Relaxed structures: P4/nmm NaMgAs(101) on Fd-3m Si(100)

2 cells of NaMgAs(101) on 5 of Si(100), with [010] along [01-3]; the film is strained by +3.2% and −1.6% in the plane and −0.8% along its normal. The learned potential PET-MAD placed the film on the substrate, for up to three pairs of terminations. DFT then relaxed up to 6 Å on each side of the interface, with the rest of the substrate held and the rest of the film rigid, and the same atoms of each slab alone.

The interface (20 As, 10 H, 20 Mg, 20 Na and 85 Si atoms), relaxed in r2SCAN+rVV10:
155
Lattice="3.8403 7.6806 0 -7.6806 3.8403 0 0 0 56" pbc="T T F"
H -1.918 1.659 7.406
H -5.758 5.5 7.406
H -1.918 5.5 7.406
H 1.923 5.5 7.406
H -1.918 9.34 7.406
H -5.766 3.691 8.556
H -1.926 3.691 8.556
H -5.766 7.531 8.556
H -1.926 7.531 8.556
H 1.915 7.531 8.556
Si -1.921 2.223 8.779
Si -5.761 6.063 8.779
Si -1.92 6.063 8.779
Si 1.92 6.063 8.779
Si -1.921 9.904 8.779
Si -0.001 1.895 10.071
Si -3.842 5.736 10.071
Si -0.001 5.736 10.071
Si -3.842 9.576 10.071
Si -0.001 9.576 10.071
Si -3.84 3.818 11.427
Si 0 3.818 11.427
Si -3.84 7.658 11.427
Si 0 7.658 11.427
Si -3.84 11.498 11.427
Si -5.761 3.842 12.783
Si -1.921 3.842 12.783
Si 1.92 3.842 12.783
Si -1.921 7.683 12.783
Si 1.92 7.683 12.783
Si -1.92 1.92 14.138
Si -5.76 5.76 14.138
Si -1.92 5.76 14.138
Si 1.92 5.76 14.138
Si -1.92 9.601 14.138
Si -3.84 1.92 15.495
Si 0 1.92 15.495
Si -3.84 5.76 15.495
Si 0 5.76 15.495
Si -3.84 9.601 15.495
Si 0 0 16.853
Si -3.84 3.84 16.853
Si 0 3.84 16.853
Si -3.84 7.681 16.853
Si 0 7.681 16.853
Si -5.76 3.84 18.211
Si -1.92 3.84 18.211
Si 1.92 3.84 18.211
Si -1.92 7.681 18.211
Si 1.92 7.681 18.211
Si -1.92 1.92 19.569
Si -5.76 5.76 19.569
Si -1.92 5.76 19.569
Si 1.92 5.76 19.569
Si -1.92 9.601 19.569
Si -3.84 1.92 20.926
Si 0 1.92 20.926
Si -3.84 5.76 20.926
Si 0 5.76 20.926
Si -3.84 9.601 20.926
Si 0 0 22.284
Si -3.84 3.84 22.284
Si 0 3.84 22.284
Si -3.84 7.681 22.284
Si 0 7.681 22.284
Si -5.76 3.84 23.642
Si -1.92 3.84 23.642
Si 1.92 3.84 23.642
Si -1.92 7.681 23.642
Si 1.92 7.681 23.642
Si -1.92 1.92 25
Si -5.76 5.76 25
Si -1.92 5.76 25
Si 1.92 5.76 25
Si -1.92 9.601 25
Si 0.007 1.99 26.341
Si -3.83 5.67 26.348
Si -3.836 9.646 26.339
Si -0.005 5.758 26.392
Si -0.017 9.56 26.363
Si -3.841 7.654 27.564
Si 0.027 0.093 27.675
Si -3.819 3.742 27.771
Si -0.017 3.852 27.789
Si -0.073 7.675 27.77
Si -5.671 7.681 28.993
Si 1.93 7.815 29
Si -5.771 3.878 29.13
Si -2.077 7.616 29.081
Si -1.934 3.881 29.194
Si 2.537 5.85 30.052
Si -4.922 5.819 30.322
Si -2.785 9.588 30.309
Si -1.353 1.92 30.443
Si -2.51 5.766 30.514
Na 0.015 7.381 31.237
Na -4.059 3.205 31.749
Mg -7.252 4.401 31.763
Mg -5.24 8.301 32.154
As -5.268 5.766 32.77
As -2.845 9.6 32.785
As -1.958 1.638 32.926
As 0.306 5.508 33.238
Mg 0.193 3.028 33.742
Na -2.475 5.403 33.652
Mg 2.405 6.863 33.828
Na -0.751 8.392 34.442
Na -6.08 3.975 35.174
Na -4.423 7.777 35.359
Mg -1.662 1.672 35.714
Mg 0.339 5.439 35.767
As 0.532 2.889 36.506
As 2.516 6.839 36.519
As -3.857 2.74 36.731
As -1.942 6.593 36.718
Mg -1.705 4.07 37.563
Mg 0.215 7.911 37.563
Na -4.805 5.626 38.048
Na -2.885 9.466 38.048
Na -0.625 1.121 38.905
Na 1.295 4.961 38.905
Mg -3.728 2.685 39.395
Mg -1.808 6.525 39.395
As -1.58 4.015 40.237
As 0.341 7.855 40.237
As -5.965 3.798 40.41
As -4.045 7.638 40.41
Mg -3.819 5.127 41.251
Mg -1.899 8.968 41.251
Na 0.761 2.843 41.736
Na 2.681 6.683 41.736
Na -2.739 2.178 42.592
Na -0.819 6.018 42.592
Mg -5.842 3.742 43.082
Mg -3.922 7.582 43.082
As -3.694 5.072 43.924
As -1.773 8.912 43.924
As -0.401 1.022 44.065
As 1.519 4.863 44.065
Mg -5.955 6.198 44.923
Mg -4.035 10.039 44.923
Na -1.316 3.887 45.357
Na 0.604 7.727 45.357
Na -4.838 3.239 46.195
Na -2.918 7.08 46.195
Mg -0.234 0.939 46.777
Mg 1.686 4.779 46.777
As -5.81 6.129 47.577
As -3.89 9.969 47.577
As -2.513 2.078 47.894
As -0.593 5.918 47.894
Mg -0.362 3.402 48.501
Mg 1.558 7.242 48.501
Na -3.348 4.896 48.687
Na -1.428 8.736 48.687

The strained slab of P4/nmm NaMgAs(101) alone (20 As, 20 Mg and 20 Na atoms), relaxed in r2SCAN+rVV10:
60
Lattice="3.8403 7.6806 0 -7.6806 3.8403 0 0 0 30.24" pbc="T T F"
Na -4.203 2.925 6.721
Na -2.284 6.765 6.72
Mg -7.189 4.419 6.913
Mg -5.269 8.258 6.913
As -5.03 5.739 7.529
As -3.111 9.58 7.531
As -1.733 1.691 7.834
As 0.186 5.53 7.834
Mg 0.376 3.036 8.632
Mg 2.294 6.877 8.631
Na -2.696 4.57 9.225
Na -0.777 8.411 9.227
Na -6.226 3.929 10.076
Na -4.301 7.777 10.074
Mg -1.589 1.617 10.498
Mg 0.331 5.457 10.498
As 0.553 2.946 11.359
As 2.473 6.786 11.358
As -3.844 2.746 11.511
As -1.924 6.586 11.511
Mg -1.691 4.069 12.364
Mg 0.229 7.909 12.364
Na -4.791 5.625 12.849
Na -2.871 9.465 12.849
Na -0.612 1.119 13.705
Na 1.308 4.96 13.705
Mg -3.714 2.683 14.195
Mg -1.794 6.524 14.195
As -1.566 4.013 15.038
As 0.354 7.854 15.038
As -5.951 3.797 15.21
As -4.031 7.637 15.21
Mg -3.805 5.126 16.051
Mg -1.885 8.966 16.051
Na 0.775 2.841 16.536
Na 2.695 6.681 16.536
Na -2.725 2.176 17.393
Na -0.805 6.017 17.393
Mg -5.828 3.74 17.882
Mg -3.908 7.58 17.882
As -3.68 5.07 18.725
As -1.759 8.911 18.725
As -0.387 1.021 18.866
As 1.533 4.861 18.866
Mg -5.941 6.197 19.724
Mg -4.021 10.037 19.724
Na -1.303 3.885 20.157
Na 0.618 7.726 20.157
Na -4.824 3.238 20.995
Na -2.904 7.078 20.995
Mg -0.22 0.937 21.578
Mg 1.7 4.778 21.578
As -5.797 6.127 22.378
As -3.876 9.967 22.378
As -2.499 2.076 22.694
As -0.579 5.917 22.694
Mg -0.349 3.401 23.301
Mg 1.572 7.241 23.301
Na -3.335 4.894 23.488
Na -1.414 8.735 23.488
